Relaxed structures: amorphous C64Si20N11H5 at 2.925 g/cm³

A learned potential made each cell by melting and quenching, and DFT then relaxed it at 0 K.

A cell of the glass, at a fixed density (65 C, 5 H, 11 N and 20 Si atoms), relaxed in r2SCAN+rVV10:
101
Lattice="9.4817 0 0 0 9.4817 0 0 0 9.4817" pbc="T T T"
H 2.931 5.38 0.014
Si 7.412 4.214 0.06
Si 8.737 1.639 0.249
C 9.007 5.081 0.276
C 7.088 2.422 0.536
C 5.235 8.161 0.55
C 6.435 7.393 0.592
C 2.613 8.979 0.751
C 0.444 7.762 1.193
C 3.68 0.337 1.257
C 4.961 9.297 1.409
N 1.826 3.084 1.461
Si 4.731 4.188 1.484
C 1.582 8.55 1.642
C 9.247 5.356 1.656
Si 8.63 9.144 1.651
C 6.52 4.791 1.759
N 9.24 1.313 1.891
Si 3.156 1.981 1.882
C 6.963 7.267 1.916
C 0.242 6.575 2.067
H 4.147 6.896 2.136
Si 3.145 5.801 2.194
Si 6.551 2.311 2.286
C 6.56 6.084 2.462
Si 0.546 2.617 2.631
N 4.732 2.649 2.58
C 8.925 4.236 2.605
C 7.355 3.87 2.679
C 7.4 8.389 2.67
C 1.594 8.788 3.019
Si 6.002 9.331 3.12
C 0.298 6.798 3.443
H 4 8.038 3.498
Si 2.282 0.825 3.652
N 6.708 1.332 3.692
C 6.093 6.072 3.813
C 0.661 8.089 3.82
C 8.728 4.716 3.975
C 7.4 4.059 4.242
C 4.786 8.385 4.173
N 0.957 1.896 4.314
Si 4.388 2.42 4.385
C 9.201 5.905 4.378
N 3.083 3.538 4.478
Si 3.085 5.302 4.475
C 5.671 7.254 4.54
C 6.293 4.991 4.597
C 0.015 8.602 4.946
Si 7.137 2.353 5.045
C 3.456 0.855 5.064
C 4.131 9.01 5.419
Si 1.937 2.884 5.531
Si 0.165 0.754 5.628
N 5.562 2.695 5.582
C 6.305 7.389 5.734
C 9.243 6.305 5.79
C 5.685 5.124 5.919
C 9.075 7.747 5.921
C 4.164 5.57 6.017
N 8.404 1.844 6.129
Si 1.394 5.546 6.099
C 3.22 8.069 6.253
C 2.801 1.465 6.368
N 0.844 3.868 6.372
C 6.328 8.657 6.382
C 5.168 9.365 6.433
C 5.338 3.763 6.523
C 6.507 6.185 6.598
C 1.675 0.503 6.844
C 3.983 4.312 6.795
C 3.689 6.723 6.894
C 2.181 8.572 6.963
Si 8.145 5.626 7.122
C 8.635 8.301 7.134
Si 9.045 3.034 7.221
C 7.4 8.889 7.263
H 5.825 3.508 7.448
C 4.938 0.81 7.474
C 3.815 1.662 7.49
C 2.276 6.25 7.607
N 7.78 4.032 7.703
H 1.37 0.841 7.838
C 3.279 4.02 7.9
C 5.969 6.508 7.942
C 4.67 6.968 8.001
C 1.826 7.646 8.16
C 7.167 0.177 8.409
C 5.99 0.993 8.414
C 3.734 2.723 8.416
C 2.423 5.02 8.567
N 0.33 2.524 8.701
C 8.439 6.273 8.837
Si 9.453 7.904 8.81
C 6.888 6.608 9.022
C 4.264 7.798 9.04
C 2.893 8.151 9.149
C 5.875 2.093 9.279
C 8.296 9.452 9.318
C 4.745 2.921 9.417
Si 1.093 3.934 9.457

A cell of the glass, at a fixed density (68 C, 6 H, 12 N and 21 Si atoms), relaxed in r2SCAN+rVV10:
107
Lattice="9.6454 0 0 0 9.6454 0 0 0 9.6454" pbc="T T T"
C 6.827 6.52 0.108
C 0.751 7.475 0.113
C 7.11 8.108 0.099
Si 1.469 2.708 0.334
C 4.471 6.806 0.327
Si 4.518 3.308 0.357
N 0.372 4.093 0.41
C 2.121 7.29 0.462
C 5.9 9.048 0.614
Si 7.195 1.677 1.017
C 4.844 8.108 1.121
C 8.176 8.213 1.13
C 9.485 7.553 1.301
C 6.741 5.769 1.43
C 3.171 0.366 1.499
C 4.356 5.907 1.48
Si 9.527 5.4 1.561
C 3.567 8.638 1.588
C 6.543 0.102 1.923
C 5.54 5.276 1.922
C 2.604 7.524 1.923
H 5.342 7.708 2.022
N 7.963 2.704 2.119
C 1.549 2.26 2.193
C 3.926 2.949 2.165
C 7.833 5.475 2.235
C 7.806 8.922 2.228
C 3.367 6.29 2.281
C 3.887 1.456 2.389
C 2.547 3.396 2.469
C 2.377 1.041 2.571
C 0.258 7.997 2.688
Si 9.549 2.918 2.906
C 2.116 4.542 3.028
Si 5.179 3.931 3.122
C 0.672 4.726 3.084
C 1.695 7.818 3.167
Si 5.247 0.561 3.333
C 8.857 8.755 3.256
C 3.032 5.655 3.529
Si 7.152 2.767 3.638
C 7.566 5.366 3.601
Si 2.311 9.441 3.943
N 4.038 9.204 4.086
C 4.198 5.058 4.338
C 0.23 5.383 4.295
C 2.287 6.766 4.281
N 6.278 1.481 4.417
H 3.889 2.14 4.355
N 8.724 2.61 4.409
Si 5.947 5.899 4.426
C 8.558 5.32 4.625
N 5.952 7.588 4.666
C 8.78 9.121 4.729
C 1.214 6.074 5.144
Si 4.253 7.861 5.096
Si 8.864 1.262 5.436
C 0.312 8.587 5.489
C 3.528 4.465 5.598
Si 7.351 8.132 5.646
Si 3.525 2.487 5.715
C 1.479 9.524 5.657
C 1.745 2.478 6.014
C 8.081 5.469 6.027
C 0.401 7.175 6.027
C 0.944 1.266 6.129
Si 6.225 2.05 6.118
C 2.009 5.02 6.108
C 6.55 5.311 6.068
C 1.232 3.708 6.366
C 8.567 6.876 6.454
C 5.917 3.994 6.616
N 4.697 1.485 6.673
N 7.726 1.452 6.748
C 4.433 4.406 6.717
H 6.162 6.105 6.722
N 4.028 8.333 6.746
C 8.59 4.537 7.043
Si 2.403 8.661 7.062
C 0.027 3.764 7.162
C 6.626 8.594 7.203
C 2.068 5.907 7.311
C 1.271 7.178 7.291
Si 5.141 9.539 7.408
C 4.114 4.886 7.934
C 6.354 4.259 8.023
C 8.535 7.169 7.995
Si 8.389 0.537 8.14
Si 0.915 1.115 8.073
H 5.503 6.794 8.137
C 3.032 5.792 8.241
N 2.334 0.168 8.31
C 7.736 4.588 8.287
C 7.62 8.434 8.319
C 0.334 7.343 8.451
H 6.168 2.4 8.67
C 5.262 4.782 8.83
Si 9.002 3.281 8.876
C 7.959 5.998 8.904
C 5.533 6.272 9.098
C 5.23 0.463 9.251
N 3.068 2.615 9.333
C 3.13 6.742 9.337
Si 3.415 0.892 9.39
N 8.338 1.726 9.41
C 5.714 1.944 9.563
H 8.813 5.847 9.557

A cell of the glass, at a fixed density (64 C, 5 H, 11 N and 20 Si atoms), relaxed in r2SCAN+rVV10:
100
Lattice="9.4563 0 0 0 9.4563 0 0 0 9.4563" pbc="T T T"
C 0.849 1.351 0.022
C 8.836 5.688 0.094
Si 5.576 7.98 0.057
Si 3.603 4.097 0.19
C 7.556 9.047 0.337
N 3.756 2.337 0.382
C 2.188 8.362 0.416
C 1.725 6.002 0.639
C 7.735 6.326 0.557
C 7.22 2.062 0.707
C 2.578 7.055 0.828
N 5.023 4.667 0.907
C 7.335 7.701 1.013
C 7.466 0.787 1.158
C 1.393 0.874 1.233
C 1.118 3.494 1.191
C 2.052 4.674 1.242
C 2.433 9.421 1.299
C 7.505 3.35 1.411
H 4.483 9.377 1.6
C 4.022 1.879 1.694
C 4.806 7.608 1.686
C 3.593 6.947 1.778
C 3.652 0.464 2.088
Si 5.846 3.883 2.17
C 1.036 1.351 2.47
C 0.787 2.804 2.479
C 7.387 0.614 2.61
C 2.702 4.882 2.565
C 7.081 7.668 2.582
H 6.302 0.487 2.741
C 4.817 2.464 2.661
C 3.369 6.028 2.819
C 5.606 7.617 2.79
Si 8.586 3.584 2.859
C 8.911 5.404 3.131
H 1.424 6.156 3.087
C 0.387 6.408 3.213
C 7.937 8.812 3.162
C 4.163 0.416 3.526
C 1.136 0.484 3.528
Si 0.217 8.286 3.488
N 6.071 4.858 3.571
Si 7.317 6.081 3.606
C 1.39 3.258 3.721
C 2.474 4.038 3.659
C 4.862 1.598 3.814
Si 7.59 1.839 4.002
C 4.881 7.432 4.108
C 3.784 6.383 4.174
C 4.702 8.866 4.354
Si 4.765 4.902 4.733
C 8.414 8.991 4.672
C 3.349 3.776 4.758
C 0.895 1.085 4.858
C 5.895 1.426 4.947
H 5.56 7.127 4.899
C 8.821 0.965 5.047
C 1.347 2.55 4.998
H 1.722 8.02 5.042
N 7.571 6.618 5.199
C 5.585 9.364 5.396
C 2.735 2.805 5.512
Si 2.502 6.858 5.52
Si 7.197 8.226 5.728
C 1.424 0.484 6.142
N 8.369 4.322 6.067
Si 8.916 5.983 6.112
C 5.964 2.197 6.247
N 1.296 5.723 6.163
N 5.444 5.119 6.264
C 3.366 1.882 6.378
Si 0.064 3.06 6.443
C 2.82 0.617 6.499
C 8.756 1.358 6.534
Si 6.69 3.956 6.588
N 3.652 7.333 6.748
Si 4.228 9.026 6.939
C 4.66 2.038 6.982
C 0.481 0.654 7.09
Si 4.477 5.98 7.403
C 7.815 8.144 7.441
Si 7.209 1.284 7.481
C 8.891 7.299 7.459
Si 1.619 5.049 7.744
C 0.641 3.532 8.13
N 3.302 4.867 8.11
C 6.866 3.806 8.393
C 0.508 7.429 8.42
C 7.52 9.16 8.388
C 0.801 0.424 8.47
N 5.553 6.576 8.541
N 4.766 9.247 8.634
Si 4.832 1.568 8.681
C 6.61 2.339 8.864
C 1.19 8.547 8.854
C 0.703 6.185 9.119
Si 8.497 3.947 9.255
C 0.817 2.805 9.431
Si 6.291 5.278 9.399

A cell of the glass, at a fixed density (64 C, 5 H, 11 N and 20 Si atoms), relaxed in r2SCAN+rVV10:
100
Lattice="9.4563 0 0 0 9.4563 0 0 0 9.4563" pbc="T T T"
N 2.554 7.197 0.121
C 7.448 1.421 0.24
C 8.881 1.764 0.403
C 5.793 3.25 0.387
Si 4.135 7.658 0.432
C 4.995 9.355 0.491
C 1.508 0.793 0.63
C 3.975 1.032 0.724
Si 6.795 9.201 0.679
H 1.701 3.433 0.752
C 6.687 2.426 0.976
C 0.386 5.082 1.127
C 4.619 3.527 1.218
C 3.838 2.429 1.273
Si 1.476 6.653 1.313
N 0.204 7.799 1.311
C 0.962 3.69 1.521
N 7.026 5.943 1.481
C 0.056 2.379 1.672
C 4.715 0.275 1.957
C 1.154 1.228 2.06
C 3.974 7.388 2.209
C 4.624 4.519 2.306
Si 8.429 5.432 2.301
Si 5.48 6.125 2.254
C 6.924 2.344 2.417
N 7.166 8.884 2.36
Si 8.759 8.363 2.614
Si 2.712 2.243 2.742
C 8.469 2.536 2.818
C 2.642 6.762 2.758
C 4.208 8.677 2.784
C 1.704 3.789 2.871
C 0.384 0.336 3.175
Si 6.33 0.748 3.175
Si 3.033 4.962 3.176
Si 5.712 3.422 3.422
C 8.39 3.961 3.469
N 8.682 6.803 3.612
C 9.037 1.458 3.939
N 5.799 6.437 3.871
C 2.062 7.591 3.932
C 1.418 9.045 3.981
C 4.118 2.229 4.109
C 4.048 8.959 4.084
Si 0.549 3.875 4.338
C 7.24 3.891 4.54
C 4.503 0.83 4.594
C 7.678 1.194 4.723
Si 7.201 6.697 4.769
Si 0.606 6.755 4.816
C 0.564 2.161 4.939
C 3.576 4.707 4.927
C 3.28 7.86 4.892
Si 4.532 6.38 5.037
C 4.159 3.342 5.132
C 1.762 0.103 5.209
C 7.505 2.632 5.32
N 0.881 5.18 5.407
C 7.353 5.026 5.56
C 1.427 1.39 5.713
C 7.106 8.292 5.683
C 7.559 0.161 5.791
C 4.98 0.723 5.883
H 0.127 7.613 5.888
C 2.631 8.711 5.944
Si 2.295 4.711 6.295
H 5.071 9.206 6.318
C 4.678 3.102 6.38
C 5.439 6.705 6.547
C 7.903 3.037 6.563
C 5.229 1.814 6.659
C 6.291 7.769 6.746
C 7.651 4.49 6.81
C 2.071 1.757 6.992
C 7.931 0.618 7.152
C 1.816 3.181 7.31
N 2.861 5.918 7.332
C 2.737 8.858 7.313
C 8.309 2.018 7.496
C 4.818 3.918 7.549
H 8.669 9.367 7.496
H 6.316 8.261 7.703
Si 4.54 5.711 7.761
C 2.52 0.74 7.869
C 5.857 1.89 7.87
Si 2.094 7.265 7.981
C 7.731 5.089 8.148
C 7.123 1.347 8.227
C 0.796 3.405 8.168
N 0.418 6.958 8.157
C 9.403 2.165 8.526
C 5.501 3.114 8.461
Si 9.422 5.127 8.708
C 0.312 0.731 9.238
Si 6.907 6.304 9.218
N 5.143 6.411 9.218
N 7.526 7.969 9.213
Si 9.212 8.232 9.153
C 2.674 0.822 9.426
